Relaxed crystal structures

TaVPt4 (Pmmm), relaxed in r2SCAN:
{"group": "Pmmm", "cell": {"a": 2.782, "b": 8.44, "c": 3.887}, "sites": [["V", "1a", 0, 0, 0], ["Ta", "1h", 0.5, 0.5, 0.5], ["Pt", "2m", 0, 0.333, 0], ["Pt", "2p", 0.5, 0.1598, 0.5]]}

TaVIr6 (Fm-3m), relaxed in r2SCAN:
{"group": "Fm-3m", "cell": {"a": 7.713}, "sites": [["V", "4a", 0, 0, 0], ["Ta", "4b", 0.5, 0.5, 0.5], ["Ir", "24d", 0, 0.25, 0.25]]}

ScVPt6 (Fm-3m), relaxed in r2SCAN:
{"group": "Fm-3m", "cell": {"a": 7.874}, "sites": [["V", "4a", 0, 0, 0], ["Sc", "4b", 0.5, 0.5, 0.5], ["Pt", "24d", 0, 0.25, 0.25]]}

VWIr6 (P-6m2), relaxed in r2SCAN:
{"group": "P-6m2", "cell": {"a": 5.469, "c": 4.361}, "sites": [["V", "1a", 0, 0, 0], ["W", "1d", "1/3", "2/3", 0.5], ["Ir", "3j", 0.5007, 0.4993, 0], ["Ir", "3k", 0.8343, 0.1657, 0.5]]}

TaVSb4 (Cm), relaxed in r2SCAN:
{"group": "Cm", "cell": {"a": 10.163, "b": 3.654, "c": 8.221, "beta": 120.68}, "sites": [["V", "2a", 0.15, 0, 0.189], ["Ta", "2a", 0.8493, 0, 0.8109], ["Sb", "2a", 0.4079, 0, 0.1145], ["Sb", "2a", 0.598, 0, 0.8959], ["Sb", "2a", 0.1454, 0, 0.5304], ["Sb", "2a", 0.8424, 0, 0.4522]]}

TaVSn2Sb2 (F222), relaxed in r2SCAN:
{"group": "F222", "cell": {"a": 9.362, "b": 9.766, "c": 5.594}, "sites": [["V", "4c", 0.25, 0.25, 0.25], ["Ta", "4d", 0.25, 0.25, 0.75], ["Sn", "8e", 0.1551, 0, 0], ["Sb", "8f", 0, 0.3489, 0]]}

Ta3VRe4 (Im-3m), relaxed in r2SCAN:
{"group": "Im-3m", "cell": {"a": 6.297}, "sites": [["V", "2a", 0, 0, 0], ["Ta", "6b", 0, 0.5, 0.5], ["Re", "8c", 0.25, 0.25, 0.25]]}

HfTa2VRe4 (R-3m), relaxed in r2SCAN:
{"group": "R-3m", "cell": {"a": 4.479, "c": 21.945}, "sites": [["V", "3a", 0, 0, 0], ["Hf", "3b", 0, 0, 0.5], ["Ta", "6c", 0, 0, 0.2513], ["Re", "6c", 0, 0, 0.1215], ["Re", "6c", 0, 0, 0.3721]]}

Ta2VWRe4 (R-3m), relaxed in r2SCAN:
{"group": "R-3m", "cell": {"a": 4.433, "c": 21.701}, "sites": [["V", "3a", 0, 0, 0], ["W", "3b", 0, 0, 0.5], ["Ta", "6c", 0, 0, 0.2512], ["Re", "6c", 0, 0, 0.1246], ["Re", "6c", 0, 0, 0.3747]]}

TaVW5Re (R3m), relaxed in r2SCAN:
{"group": "R3m", "cell": {"a": 4.45, "c": 21.861}, "sites": [["V", "3a", 0, 0, 0], ["W", "3a", 0, 0, 0.1251], ["W", "3a", 0, 0, 0.2511], ["Re", "3a", 0, 0, 0.3732], ["W", "3a", 0, 0, 0.4997], ["W", "3a", 0, 0, 0.6245], ["Ta", "3a", 0, 0, 0.7485], ["W", "3a", 0, 0, 0.8766]]}
